Relaxed structures from a DFT study of these cases:
- Ge on In's site with added H near the interface of amorphous HfO2 on amorphous In3GaZn2O8
- Ge on In's site near the interface of amorphous HfO2 on amorphous In3GaZn2O8

They can include metastable forms and reference structures, such as a clean host or a free molecule. Learned potentials proposed many of the starting structures, and made any amorphous part.

A periodic cell (Ga10GeHf40In29O160Zn20, net moment 1 μB), relaxed in r2SCAN:
260
Lattice="11 0 0 0 11 0 0 0 26.6804" pbc="T T T"
O 4.341 5.741 0.323
In 1.72 9.26 0.263
O 5.057 0.009 0.5
Ga 0.836 4.088 0.74
O 3.474 8.266 0.716
In 9.618 1.843 0.947
O 10.502 5.395 0.896
Zn 5.047 1.877 1.082
O 0.403 7.786 1.115
O 6.998 5.302 1.42
Zn 6.899 7.393 1.417
O 7.405 9.658 1.467
O 8.849 7.343 1.572
In 9.609 9.392 1.783
O 0.569 2.619 1.901
O 0.697 10.22 1.894
In 1.869 0.969 2.006
O 1.939 5.052 1.986
In 4.854 9.516 1.96
In 3.659 6.508 2.11
Zn 7.214 0.415 2.277
In 8.879 5.26 2.329
O 3.565 2.175 2.431
Ga 0.733 6.461 2.401
O 9.227 0.408 2.46
O 6.424 2.274 2.484
Zn 5.921 4.119 2.453
O 9.14 3.201 2.773
O 5.388 7.617 2.753
O 3.127 10.424 2.937
Zn 3.025 3.812 3.328
O 2.114 7.348 3.289
O 4.602 5.027 3.467
O 5.78 10.713 3.54
O 10.51 5.905 3.656
In 1.532 9.257 3.702
Zn 4.242 0.869 3.839
Zn 7.734 2.434 3.95
O 10.259 9.091 3.877
In 10.998 3.42 3.99
O 0.705 1.302 4.245
O 7.886 5.622 4.234
In 9.956 0.142 4.49
In 5.768 6.576 4.661
In 9.235 7.381 4.651
O 1.863 3.963 4.838
O 8.008 0.693 4.927
O 7.277 8.083 4.923
In 6.643 9.949 5.318
O 3.52 1.378 5.507
O 7.057 3.099 5.672
O 9.818 3.702 5.674
O 3.841 6.921 5.675
Ga 8.103 4.65 5.845
O 1.87 9.342 5.76
In 1.546 1.187 6.217
In 2.613 5.289 6.265
O 6.299 5.479 6.362
O 4.759 9.738 6.363
O 10.659 0.072 6.506
O 9.951 7.911 6.53
Ga 3.369 8.488 6.505
Ga 4.277 0.447 6.918
In 7.653 1.442 6.931
Zn 5.49 3.605 6.868
Zn 0.315 9.207 6.944
O 7.485 10.372 7.206
O 5.59 1.608 7.45
O 8.78 5.323 7.479
O 3.836 4.267 7.57
O 1.086 5.509 7.626
In 10.592 3.987 7.696
O 2.753 0.329 7.931
O 0.862 2.255 7.937
Ga 9.19 7.062 7.923
O 9.074 2.339 8.102
Zn 6.524 6.029 8.153
O 2.868 8.082 8.247
In 10.329 0.601 8.562
O 7.584 7.572 8.764
O 0.498 9.771 8.835
O 6.343 4.149 8.891
Zn 1.485 6.829 9.021
In 7.054 9.713 9.093
Zn 2.165 1.888 9.349
O 10.42 7.018 9.287
Zn 5.457 1.315 9.451
In 2.629 9.765 9.484
In 4.341 4.431 9.592
O 5.001 10.391 9.624
O 7.316 1.198 9.767
In 8.039 3.338 9.783
O 10.064 4.227 9.819
O 9.068 10.043 9.761
O 4 2.418 9.906
O 5.346 6.564 9.856
Ga 10.505 8.826 10.269
O 10.491 1.197 10.534
O 2.904 5.925 10.475
O 1.25 8.079 10.718
O 2.378 0.355 10.816
Ga 9.859 5.894 10.777
Ge 4.121 7.129 10.992
In 7.178 7.118 10.988
O 1.697 3.005 11.142
O 8.037 5.273 11.188
O 6.702 9.091 11.188
In 8.592 0.566 11.302
O 3.711 8.784 11.327
O 9.242 7.663 11.363
Ga 5.178 10.094 11.544
In 10.651 3.03 11.617
O 8.532 2.699 11.799
Zn 0.787 0.348 11.892
In 3.558 1.885 11.949
O 4.072 4.031 12.086
O 10.77 9.709 12.144
O 5.432 0.873 12.235
In 2.064 4.786 12.171
O 10.921 5.252 12.177
O 5.133 6.745 12.477
In 1.262 8.267 12.798
Zn 8.109 4.232 12.927
In 9.094 8.794 13.144
O 8.049 10.689 13.083
O 10.795 1.488 13.163
Ga 4.968 5.051 13.276
O 2.22 6.457 13.466
O 2.586 0.977 13.582
O 5.108 9.812 13.561
O 6.435 4.154 13.801
O 7.626 7.57 13.927
O 1.201 3.856 13.961
O 10.622 7.529 13.964
Zn 5.806 8.045 13.968
Hf 6.307 0.4 14.214
O 9.265 4.618 14.415
Hf 0.068 5.617 14.413
Zn 3.337 10.349 14.371
Zn 9.717 0.704 14.684
Hf 1.142 1.984 14.723
O 2.225 8.752 14.656
O 4.302 5.29 14.989
O 5.213 1.949 15.077
O 8.006 0.454 15.425
Hf 3.084 6.962 15.392
O 0.422 10.915 15.377
Zn 8.289 6.708 15.508
O 4.865 7.952 15.65
O 10.391 2.391 15.695
Hf 5.831 3.906 15.782
O 1.511 5.809 15.964
O 5.716 10.697 16.078
O 2.45 2.392 16.226
O 10.014 5.98 16.27
O 3.041 10.748 16.296
O 7.492 2.838 16.388
Hf 9.273 3.896 16.427
O 6.949 5.474 16.367
Hf 1.313 9.737 16.685
Hf 4.3 1.221 16.823
O 7.642 7.968 16.986
Hf 5.793 8.927 17.178
Hf 7.797 0.967 17.348
O 4.649 3.42 17.331
O 2.469 7.847 17.288
O 10.777 8.305 17.385
O 0.11 4.102 17.614
Hf 0.621 6.437 17.71
O 9.474 10.707 17.664
Hf 1.998 3.334 17.914
O 8.617 4.662 18.212
O 5.921 1.275 18.267
O 9.222 2.089 18.287
Hf 7.073 6.027 18.337
Hf 9.013 8.828 18.321
O 5.29 7.386 18.404
O 4.477 9.899 18.503
O 7.199 10.042 18.477
O 1.264 10.674 18.478
O 3.348 1.889 18.66
O 2.174 5.177 18.752
O 0.885 2.138 19.132
Hf 10.469 0.569 19.25
O 5.971 4.819 19.325
Hf 5.224 3.003 19.429
Hf 3.588 8.152 19.364
Hf 10.034 3.686 19.451
O 10.661 5.872 19.52
O 8.331 7.208 19.472
O 1.467 7.713 19.728
O 9.993 9.492 19.993
Hf 5.882 10.698 20.017
Hf 2.488 0.679 20.08
O 6.822 2.435 20.472
O 4.51 1.041 20.705
O 9.813 1.949 20.727
O 8.691 4.519 20.729
Hf 1.516 5.779 20.662
O 3.614 6.592 20.661
O 2.707 9.707 20.716
O 5.074 9.04 20.893
O 0.629 0.183 21.011
O 0.473 3.998 21.048
O 4.284 3.695 21.127
Hf 9.278 6.362 21.147
Hf 0.69 9.076 21.188
O 7.329 10.657 21.35
O 2.293 1.931 21.703
O 0.091 6.987 21.884
Hf 7.474 3.474 21.979
Hf 0.312 2.146 22.093
O 8.009 7.627 22.077
Hf 4.396 5.498 22.215
O 6.409 5.2 22.376
O 2.256 5.641 22.545
Hf 4.141 2.151 22.643
Hf 3.9 9.133 22.584
Hf 8.201 9.541 22.652
O 1.957 8.567 22.81
O 10.215 9.404 22.787
O 4.186 0.033 23.097
O 8.859 5.391 23.078
O 6.18 2.354 23.233
O 8.886 2.625 23.268
O 4.805 7.37 23.264
O 4.031 4.054 23.615
O 0.601 0.676 23.722
O 0.432 3.255 23.812
Hf 7.252 6.598 23.8
Hf 1.345 6.877 23.835
O 8.612 10.934 24.233
O 7.271 8.661 24.251
O 3.207 1.838 24.543
Hf 9.72 4.211 24.536
Hf 7.516 1.71 24.675
Hf 10.499 10.253 24.688
O 3.742 9.199 24.844
O 6.125 0.192 24.907
O 10.926 5.912 24.9
O 5.749 5.79 24.989
O 2.799 6.308 25.05
O 0.581 8.508 25.232
Hf 4.118 0.122 25.253
Hf 1.17 1.893 25.274
O 8.038 3.517 25.482
O 8.395 6.275 25.486
Hf 3.862 4.314 25.59
Hf 4.483 7.384 25.593
Hf 7.273 9.898 26.071
O 10.835 0.567 26.194
O 10.595 3.127 26.188
O 9.28 9.154 26.204
O 5.29 3.135 26.334
O 2.168 3.514 26.274
Zn 6.754 4.688 26.301
Hf 10.023 7.116 26.35
O 2.379 0.321 26.497
O 6.047 8.284 26.539
O 7.928 0.965 26.622

A periodic cell (Ga10GeHf40In29O160Zn20, charge +1), relaxed in r2SCAN:
260
Lattice="11 0 0 0 11 0 0 0 26.6804" pbc="T T T"
O 7.892 0.944 0.01
In 1.701 9.226 0.247
O 4.328 5.727 0.336
O 5.029 0.019 0.531
Ga 0.829 4.068 0.737
O 3.446 8.248 0.741
In 9.611 1.818 0.943
O 10.502 5.384 0.935
Zn 5.041 1.885 1.067
O 0.38 7.776 1.145
O 6.966 5.3 1.425
Zn 6.884 7.383 1.408
O 7.401 9.624 1.472
O 8.832 7.321 1.61
In 9.578 9.378 1.797
In 1.879 0.925 1.931
O 0.57 2.584 1.911
In 4.837 9.493 1.942
O 0.664 10.206 1.894
O 1.909 5.026 2.005
In 3.617 6.494 2.102
Zn 7.184 0.436 2.163
In 8.844 5.24 2.32
O 3.538 2.151 2.389
Zn 5.887 4.104 2.428
Ga 0.685 6.427 2.41
O 9.19 0.397 2.507
O 6.368 2.262 2.557
O 9.089 3.172 2.714
O 5.355 7.599 2.762
O 3.102 10.399 2.95
Zn 2.986 3.775 3.277
O 2.071 7.309 3.313
O 4.558 4.995 3.459
O 5.787 10.702 3.502
O 10.466 5.873 3.688
In 1.487 9.231 3.661
Zn 4.262 0.873 3.776
In 10.947 3.35 3.905
O 10.227 9.063 3.912
Zn 7.727 2.385 3.991
O 7.817 5.595 4.216
O 0.628 1.251 4.263
In 9.898 0.1 4.528
In 5.747 6.547 4.608
In 9.215 7.338 4.684
O 1.803 3.853 4.793
O 7.263 8.053 4.936
O 7.977 0.668 5.033
In 6.632 9.929 5.268
O 3.499 1.399 5.43
O 9.595 3.514 5.488
O 3.801 6.838 5.626
O 6.925 3.047 5.715
O 1.793 9.222 5.742
Ga 7.936 4.623 5.817
In 1.526 1.179 6.164
In 2.569 5.202 6.177
O 4.7 9.722 6.208
O 6.224 5.486 6.35
Ga 3.364 8.452 6.331
O 10.645 0.008 6.543
O 9.842 7.902 6.601
Ga 4.231 0.42 6.81
Zn 5.379 3.571 6.872
In 7.519 1.401 7.03
Zn 0.278 9.132 6.975
O 0.811 5.361 7.24
O 7.269 10.331 7.256
In 10.41 3.797 7.408
O 8.765 5.273 7.394
O 5.465 1.57 7.493
O 3.76 4.278 7.582
O 2.687 0.271 7.773
O 0.812 2.242 7.878
Ga 9.109 6.989 7.974
O 9.016 2.324 8.102
Zn 6.334 6.073 8.139
O 3.042 8.108 8.151
In 10.324 0.581 8.556
O 7.495 7.492 8.822
O 6.32 4.188 8.859
O 0.483 9.678 8.892
Zn 0.766 5.574 9.114
In 6.901 9.615 9.125
Zn 2.042 2.098 9.372
O 10.415 7.06 9.364
Zn 5.344 1.167 9.49
In 2.598 9.991 9.458
Ge 3.331 7.163 9.611
O 7.215 1.315 9.703
In 4.365 4.361 9.661
O 10.162 4.389 9.74
O 4.989 6.56 9.674
O 8.953 10.099 9.652
O 4.763 10.285 9.745
In 8.029 3.437 9.758
O 3.957 2.378 9.883
O 2.505 5.607 9.933
Ga 10.286 8.871 10.179
O 10.39 1.238 10.5
O 2.208 0.596 10.688
O 2.419 8.18 10.665
Ga 9.698 5.996 10.906
O 1.668 3.17 11.082
O 7.944 5.316 11.141
In 8.448 0.656 11.227
In 6.904 7.139 11.155
O 6.564 9.168 11.166
O 9.063 7.76 11.331
In 10.674 3.08 11.649
O 8.564 2.799 11.736
Zn 0.701 0.334 11.814
O 0.062 9.477 11.825
Ga 5.04 10.08 11.808
In 3.586 1.91 11.933
O 4.119 4.207 11.922
In 2.113 4.902 12.146
O 10.918 5.354 12.139
O 5.485 0.902 12.24
O 3.335 9.746 12.481
O 5.446 6.832 12.605
In 1.714 8.416 12.791
Zn 8.102 4.271 12.956
O 8.315 10.744 13.031
O 10.898 1.5 13.119
In 9.303 8.838 13.148
Ga 5.041 5.172 13.213
O 2.336 6.505 13.449
O 2.709 1.246 13.638
O 6.401 4.058 13.717
O 10.868 7.64 13.849
O 5.536 9.853 13.78
O 1.21 3.958 13.896
O 7.858 7.677 14.012
Zn 5.987 7.998 14.097
Hf 6.469 0.483 14.275
Zn 3.414 10.433 14.31
O 9.306 4.711 14.374
Hf 0.13 5.73 14.406
Zn 9.835 0.742 14.664
Hf 1.229 2.1 14.718
O 2.251 8.712 14.892
O 4.366 5.294 14.952
O 5.229 1.948 15.098
O 0.55 10.985 15.348
O 8.163 0.395 15.414
Hf 3.18 6.978 15.475
O 10.417 2.46 15.629
Zn 8.365 6.746 15.563
Hf 5.857 3.907 15.732
O 4.954 7.976 15.727
O 1.564 5.843 15.973
O 3.178 10.771 16.246
O 5.941 10.845 16.25
O 2.478 2.447 16.26
O 7.546 2.805 16.31
O 7.018 5.458 16.337
O 10.082 6.02 16.259
Hf 9.29 3.929 16.393
Hf 1.413 9.761 16.631
Hf 4.388 1.253 16.866
O 7.676 7.973 17.031
Hf 5.85 8.984 17.234
Hf 7.824 0.931 17.33
O 4.752 3.427 17.333
O 2.59 7.799 17.406
O 10.868 8.328 17.379
O 0.128 4.108 17.616
Hf 0.681 6.454 17.731
O 9.524 10.695 17.654
Hf 2.005 3.34 17.954
O 8.637 4.655 18.2
O 9.248 2.073 18.286
Hf 7.099 6.043 18.326
Hf 9.081 8.825 18.324
O 5.987 1.31 18.351
O 5.358 7.426 18.457
O 1.346 10.695 18.466
O 4.513 9.935 18.551
O 7.271 10.045 18.552
O 3.395 1.93 18.69
O 2.201 5.181 18.78
Hf 10.513 0.56 19.24
O 0.908 2.137 19.151
Hf 5.268 3.034 19.445
Hf 10.037 3.673 19.441
O 6.006 4.853 19.351
Hf 3.611 8.154 19.358
O 10.68 5.871 19.526
O 8.369 7.199 19.477
O 1.468 7.71 19.76
O 10.034 9.492 19.999
Hf 2.535 0.665 20.072
Hf 5.943 10.736 20.065
O 6.832 2.457 20.536
O 4.535 1.047 20.744
O 9.839 1.931 20.727
O 8.711 4.507 20.741
Hf 1.523 5.777 20.676
O 3.626 6.615 20.685
O 2.743 9.689 20.736
O 0.672 0.176 21.009
O 5.141 9.082 20.955
O 4.292 3.705 21.14
O 0.485 3.992 21.054
Hf 9.291 6.353 21.14
Hf 0.717 9.074 21.202
O 7.38 10.713 21.412
O 2.317 1.925 21.709
O 0.091 6.974 21.914
Hf 7.496 3.493 22.021
Hf 0.34 2.138 22.072
O 8.024 7.615 22.097
Hf 4.398 5.494 22.214
O 6.407 5.208 22.395
Hf 4.152 2.15 22.646
O 2.263 5.631 22.561
Hf 3.918 9.131 22.583
Hf 8.205 9.53 22.671
O 1.964 8.556 22.832
O 10.215 9.408 22.804
O 4.191 0.029 23.126
O 8.844 5.358 23.103
O 6.188 2.364 23.281
O 8.884 2.603 23.308
O 4.806 7.365 23.3
O 4.032 4.051 23.626
O 0.608 0.659 23.731
O 0.435 3.24 23.818
Hf 7.247 6.586 23.804
Hf 1.338 6.865 23.831
O 7.268 8.643 24.276
O 8.601 10.911 24.288
Hf 9.724 4.188 24.545
O 3.209 1.836 24.567
Hf 7.507 1.705 24.698
Hf 10.501 10.248 24.692
O 6.123 0.177 24.942
O 10.919 5.898 24.921
O 3.724 9.191 24.874
O 5.748 5.782 25.007
O 2.785 6.293 25.07
O 0.565 8.49 25.245
Hf 4.115 0.111 25.256
Hf 1.17 1.892 25.263
O 8.065 3.488 25.539
O 8.381 6.269 25.517
Hf 3.86 4.301 25.593
Hf 4.468 7.367 25.581
Hf 7.276 9.865 26.065
O 10.824 0.573 26.206
O 10.608 3.123 26.206
O 9.284 9.137 26.233
O 5.309 3.14 26.345
O 2.179 3.49 26.303
Zn 6.769 4.688 26.294
Hf 10.017 7.101 26.357
O 2.361 0.287 26.504
O 6.009 8.291 26.565

A periodic cell (Ga10GeHf40In29O160Zn20, charge -1), relaxed in r2SCAN:
260
Lattice="11 0 0 0 11 0 0 0 26.6804" pbc="T T T"
O 4.335 5.723 0.322
In 1.712 9.241 0.259
O 5.046 10.996 0.522
Ga 0.83 4.066 0.74
O 3.457 8.245 0.727
In 9.613 1.82 0.95
O 10.499 5.378 0.915
Zn 5.03 1.863 1.076
O 0.387 7.774 1.127
O 6.987 5.281 1.421
Zn 6.891 7.375 1.415
O 7.407 9.627 1.47
O 8.839 7.318 1.595
In 9.597 9.37 1.791
O 0.555 2.604 1.914
O 0.684 10.197 1.905
In 1.852 0.942 2.007
O 1.924 5.024 1.995
In 4.842 9.485 1.957
In 3.641 6.481 2.099
Zn 7.194 0.402 2.232
In 8.863 5.237 2.332
O 3.543 2.148 2.416
Zn 5.906 4.093 2.436
Ga 0.712 6.434 2.398
O 9.209 0.391 2.481
O 6.39 2.246 2.52
O 9.107 3.172 2.776
O 5.369 7.585 2.755
O 3.111 10.393 2.945
Zn 3.005 3.78 3.319
O 2.099 7.315 3.284
O 4.581 4.991 3.453
O 5.782 10.682 3.533
O 10.495 5.884 3.666
In 1.52 9.221 3.703
Zn 4.253 0.846 3.814
O 10.245 9.068 3.886
Zn 7.711 2.378 3.983
In 10.962 3.395 3.981
O 0.676 1.275 4.231
O 7.866 5.598 4.224
In 9.931 0.118 4.506
In 5.75 6.545 4.65
In 9.216 7.348 4.665
O 1.835 3.893 4.828
O 7.257 8.065 4.886
O 7.99 0.65 4.983
In 6.624 9.92 5.332
O 3.501 1.366 5.457
O 9.764 3.666 5.647
O 7.028 3.043 5.696
O 3.825 6.861 5.668
Ga 8.045 4.619 5.841
O 1.825 9.195 5.759
In 1.528 1.258 6.198
In 2.597 5.227 6.257
O 6.27 5.444 6.335
O 4.705 9.694 6.294
O 10.661 0.085 6.494
O 9.861 7.962 6.533
Ga 3.354 8.425 6.502
Ga 4.212 0.397 6.873
Zn 5.458 3.534 6.879
Zn 0.274 9.209 6.934
In 7.585 1.39 7.016
O 7.385 10.317 7.249
O 8.756 5.368 7.419
O 5.52 1.521 7.452
O 3.791 4.176 7.535
O 0.971 5.56 7.455
In 10.522 4.014 7.672
O 2.665 0.28 7.824
O 0.838 2.321 7.889
Ga 9.101 7.113 7.936
O 9.049 2.323 8.092
Zn 6.5 5.981 8.14
O 2.934 8.021 8.287
In 10.334 0.61 8.561
O 6.356 4.023 8.783
O 7.505 7.582 8.762
O 0.466 9.773 8.799
Zn 1.34 6.748 8.966
In 6.999 9.705 9.177
O 10.359 7.049 9.28
Zn 2.084 2.041 9.352
Zn 5.365 1.2 9.484
In 2.548 9.858 9.517
In 4.361 4.394 9.594
O 7.248 1.121 9.708
O 5.305 6.355 9.697
O 9.059 10.053 9.738
O 4.763 10.323 9.714
In 8.02 3.346 9.781
O 10.014 4.279 9.777
O 3.981 2.403 9.873
O 2.778 5.823 10.12
Ge 3.848 7.379 10.17
Ga 10.492 8.837 10.281
O 10.444 1.267 10.502
O 1.311 8.117 10.613
O 2.226 0.55 10.676
Ga 9.757 5.947 10.789
O 1.686 3.135 11.091
In 6.967 7.104 11.091
O 7.975 5.286 11.153
O 6.538 9.126 11.176
In 8.568 0.592 11.261
O 9.132 7.702 11.346
In 10.658 3.103 11.603
Ga 4.971 10.047 11.707
O 8.518 2.722 11.762
Zn 0.767 0.403 11.881
In 3.551 1.95 11.925
O 4.101 4.132 11.989
In 2.109 4.952 12.032
O 10.911 5.305 12.119
O 10.838 9.716 12.069
O 5.385 0.865 12.251
O 3.254 9.563 12.301
O 5.466 6.777 12.57
In 1.514 8.384 12.734
Zn 8.105 4.261 12.917
O 8.13 10.735 13.043
O 10.825 1.564 13.138
In 9.208 8.83 13.143
Ga 5.043 5.129 13.203
O 2.282 6.501 13.448
O 2.607 1.127 13.574
O 6.423 4.056 13.748
O 5.371 9.832 13.767
O 1.25 3.951 13.883
O 10.78 7.584 13.865
Zn 5.902 7.987 14.035
O 7.784 7.744 14.092
Hf 6.403 0.435 14.206
Zn 3.349 10.339 14.184
O 9.288 4.691 14.374
Hf 0.123 5.688 14.366
Zn 9.795 0.767 14.662
Hf 1.205 2.114 14.678
O 2.196 8.718 14.849
O 4.359 5.292 14.948
O 5.215 1.945 15.089
O 8.115 0.44 15.399
Hf 3.138 6.959 15.407
O 0.49 10.986 15.362
Zn 8.364 6.734 15.55
O 10.426 2.47 15.656
Hf 5.842 3.904 15.728
O 4.91 7.955 15.714
O 1.554 5.821 15.969
O 2.467 2.425 16.234
O 3.151 10.755 16.208
O 5.912 10.813 16.23
O 7.005 5.455 16.344
O 10.071 6.002 16.257
O 7.524 2.823 16.353
Hf 9.279 3.929 16.387
Hf 1.397 9.767 16.588
Hf 4.357 1.228 16.824
O 7.654 7.953 17.047
Hf 5.827 8.961 17.199
Hf 7.795 0.932 17.308
O 4.708 3.426 17.33
O 2.557 7.786 17.39
O 10.837 8.316 17.378
O 0.123 4.11 17.622
O 9.495 10.688 17.649
Hf 0.662 6.447 17.705
Hf 2.004 3.333 17.922
O 8.634 4.656 18.208
O 5.957 1.297 18.331
O 9.238 2.062 18.286
Hf 7.089 6.035 18.318
Hf 9.061 8.818 18.317
O 5.334 7.41 18.447
O 4.491 9.913 18.54
O 7.246 10.034 18.544
O 1.327 10.685 18.46
O 3.373 1.912 18.673
O 2.194 5.167 18.78
O 0.898 2.136 19.138
Hf 10.501 0.554 19.22
O 5.994 4.836 19.34
Hf 3.583 8.139 19.313
Hf 5.245 3.019 19.418
Hf 10.035 3.663 19.43
O 10.675 5.864 19.528
O 8.358 7.19 19.481
O 1.451 7.703 19.758
O 10.017 9.486 19.998
Hf 5.933 10.724 20.044
Hf 2.519 0.653 20.052
O 6.817 2.447 20.517
O 4.522 1.04 20.729
O 9.834 1.92 20.724
O 8.713 4.494 20.744
Hf 1.515 5.768 20.661
O 3.616 6.616 20.675
O 2.737 9.679 20.722
O 0.663 0.169 21.001
O 5.146 9.083 20.957
O 4.282 3.698 21.128
O 0.478 3.983 21.057
Hf 9.288 6.344 21.13
Hf 0.709 9.068 21.189
O 7.372 10.71 21.398
O 2.309 1.915 21.699
O 0.084 6.969 21.914
Hf 7.481 3.481 22
Hf 0.334 2.131 22.064
O 8.023 7.613 22.092
Hf 4.392 5.49 22.194
O 6.403 5.204 22.381
Hf 4.143 2.142 22.63
O 2.26 5.628 22.551
Hf 3.917 9.127 22.564
Hf 8.201 9.529 22.657
O 1.96 8.554 22.823
O 10.213 9.403 22.8
O 4.181 0.024 23.118
O 8.84 5.359 23.101
O 6.18 2.356 23.269
O 8.878 2.601 23.293
O 4.802 7.359 23.29
O 4.03 4.047 23.613
O 0.608 0.653 23.732
O 0.428 3.229 23.815
Hf 7.245 6.587 23.796
Hf 1.338 6.865 23.82
O 7.261 8.648 24.264
O 8.602 10.911 24.27
Hf 9.722 4.183 24.533
O 3.206 1.834 24.557
Hf 7.51 1.7 24.686
Hf 10.499 10.24 24.688
O 6.12 0.179 24.931
O 10.918 5.896 24.907
O 3.729 9.19 24.867
O 5.748 5.774 24.996
O 2.787 6.291 25.06
O 0.571 8.492 25.243
Hf 4.112 0.11 25.254
Hf 1.169 1.88 25.27
O 8.053 3.493 25.518
O 8.378 6.278 25.506
Hf 3.857 4.297 25.581
Hf 4.471 7.367 25.577
Hf 7.271 9.872 26.068
O 10.828 0.558 26.206
O 10.598 3.113 26.2
O 9.28 9.134 26.223
O 2.167 3.499 26.284
Zn 6.757 4.68 26.293
Hf 10.017 7.098 26.35
O 5.29 3.13 26.35
O 2.371 0.302 26.513
O 6.025 8.275 26.556
O 7.908 0.947 26.662
